Relaxed crystal structures

Gd6OsBi2 (P-62m), relaxed in r2SCAN+rVV10:
{"group": "P-62m", "cell": {"a": 8.408, "c": 4.147}, "sites": [["Gd", "3f", 0.3981, 0, 0], ["Gd", "3g", 0.763, 0, 0.5], ["Os", "1a", 0, 0, 0], ["Bi", "2d", "1/3", "2/3", 0.5]]}

Gd6FeBi2 (P-62m), relaxed in r2SCAN+rVV10:
{"group": "P-62m", "cell": {"a": 8.367, "c": 4.242}, "sites": [["Gd", "3f", 0.4112, 0, 0], ["Gd", "3g", 0.7646, 0, 0.5], ["Fe", "1a", 0, 0, 0], ["Bi", "2d", "1/3", "2/3", 0.5]]}

Y6FeBi2 (P-62m), relaxed in r2SCAN+rVV10:
{"group": "P-62m", "cell": {"a": 8.343, "c": 4.187}, "sites": [["Y", "3f", 0.3998, 0, 0], ["Y", "3g", 0.7641, 0, 0.5], ["Fe", "1a", 0, 0, 0], ["Bi", "2d", "1/3", "2/3", 0.5]]}

Ca6GeBi2 (P-62m), relaxed in r2SCAN+rVV10:
{"group": "P-62m", "cell": {"a": 8.339, "c": 4.608}, "sites": [["Ca", "3f", 0.3986, 0, 0], ["Ca", "3g", 0.7526, 0, 0.5], ["Ge", "1a", 0, 0, 0], ["Bi", "2d", "1/3", "2/3", 0.5]]}

Ca6GaBi2 (P-62m), relaxed in r2SCAN+rVV10:
{"group": "P-62m", "cell": {"a": 8.301, "c": 4.752}, "sites": [["Ca", "3f", 0.4045, 0, 0], ["Ca", "3g", 0.7552, 0, 0.5], ["Ga", "1a", 0, 0, 0], ["Bi", "2d", "1/3", "2/3", 0.5]]}

La6OsBi2 (P-62m), relaxed in r2SCAN+rVV10:
{"group": "P-62m", "cell": {"a": 8.784, "c": 4.306}, "sites": [["La", "3f", 0.4051, 0, 0], ["La", "3g", 0.7692, 0, 0.5], ["Os", "1a", 0, 0, 0], ["Bi", "2d", "1/3", "2/3", 0.5]]}

Ca6Bi2As (P-62m), relaxed in r2SCAN:
{"group": "P-62m", "cell": {"a": 8.404, "c": 4.529}, "sites": [["Ca", "3f", 0.3944, 0, 0], ["Ca", "3g", 0.7506, 0, 0.5], ["As", "1a", 0, 0, 0], ["Bi", "2d", "1/3", "2/3", 0.5]]}

Ca2Bi (P-62m), relaxed in r2SCAN+rVV10:
{"group": "P-62m", "cell": {"a": 8.5, "c": 4.682}, "sites": [["Ca", "3f", 0.4031, 0, 0], ["Ca", "3g", 0.7383, 0, 0.5], ["Bi", "1a", 0, 0, 0], ["Bi", "2d", "1/3", "2/3", 0.5]]}

Ba3Ca3InBi2 (P-62m), relaxed in r2SCAN:
{"group": "P-62m", "cell": {"a": 8.786, "c": 5.256}, "sites": [["Ba", "3f", 0.4126, 0, 0], ["Ca", "3g", 0.7546, 0, 0.5], ["In", "1a", 0, 0, 0], ["Bi", "2d", "1/3", "2/3", 0.5]]}

Ba3Ca3InBi2 (P-62m), relaxed in r2SCAN+rVV10:
{"group": "P-62m", "cell": {"a": 8.728, "c": 5.227}, "sites": [["Ba", "3f", 0.4132, 0, 0], ["Ca", "3g", 0.7542, 0, 0.5], ["In", "1a", 0, 0, 0], ["Bi", "2d", "1/3", "2/3", 0.5]]}

Ba3Ca3SnBi2 (P-62m), relaxed in r2SCAN+rVV10:
{"group": "P-62m", "cell": {"a": 8.778, "c": 5.107}, "sites": [["Ba", "3f", 0.4057, 0, 0], ["Ca", "3g", 0.753, 0, 0.5], ["Sn", "1a", 0, 0, 0], ["Bi", "2d", "1/3", "2/3", 0.5]]}

Ba3Ca3TlBi2 (P-62m), relaxed in r2SCAN+rVV10:
{"group": "P-62m", "cell": {"a": 8.726, "c": 5.205}, "sites": [["Ba", "3f", 0.4115, 0, 0], ["Ca", "3g", 0.7545, 0, 0.5], ["Tl", "1a", 0, 0, 0], ["Bi", "2d", "1/3", "2/3", 0.5]]}

Ba3Ca3TlBi2F (Amm2), relaxed in r2SCAN+rVV10:
{"group": "Amm2", "cell": {"a": 5.133, "b": 15.3, "c": 8.839}, "sites": [["Ba", "2a", 0, 0, 0], ["Ba", "4d", 0, 0.2067, 0.3971], ["Ca", "2b", 0.5, 0, 0.3453], ["Ca", "4e", 0.5, 0.1162, 0.7276], ["Tl", "2a", 0, 0, 0.5747], ["Bi", "4e", 0.5, 0.1743, 0.1099], ["F", "2b", 0.5, 0, 0.8711]]}

Ba3Ca3GaBi2 (P-62m), relaxed in r2SCAN:
{"group": "P-62m", "cell": {"a": 8.751, "c": 5.145}, "sites": [["Ba", "3f", 0.4051, 0, 0], ["Ca", "3g", 0.7585, 0, 0.5], ["Ga", "1a", 0, 0, 0], ["Bi", "2d", "1/3", "2/3", 0.5]]}

Ba3Ca3GaBi2F (Amm2), relaxed in r2SCAN+rVV10:
{"group": "Amm2", "cell": {"a": 5.048, "b": 15.227, "c": 8.834}, "sites": [["Ba", "2a", 0, 0, 0], ["Ba", "4d", 0, 0.204, 0.402], ["Ca", "2b", 0.5, 0, 0.352], ["Ca", "4e", 0.5, 0.1155, 0.7259], ["Ga", "2a", 0, 0, 0.5749], ["Bi", "4e", 0.5, 0.174, 0.1122], ["F", "2b", 0.5, 0, 0.8717]]}

Ba3Ca3GaBi2 (P-62m), relaxed in r2SCAN+rVV10:
{"group": "P-62m", "cell": {"a": 8.694, "c": 5.116}, "sites": [["Ba", "3f", 0.4055, 0, 0], ["Ca", "3g", 0.758, 0, 0.5], ["Ga", "1a", 0, 0, 0], ["Bi", "2d", "1/3", "2/3", 0.5]]}

Ba3Ca3InBi2 (P-62m), relaxed in PBE:
{"group": "P-62m", "cell": {"a": 8.796, "c": 5.281}, "sites": [["Ba", "3f", 0.4144, 0, 0], ["Ca", "3g", 0.7545, 0, 0.5], ["In", "1a", 0, 0, 0], ["Bi", "2d", "1/3", "2/3", 0.5]]}
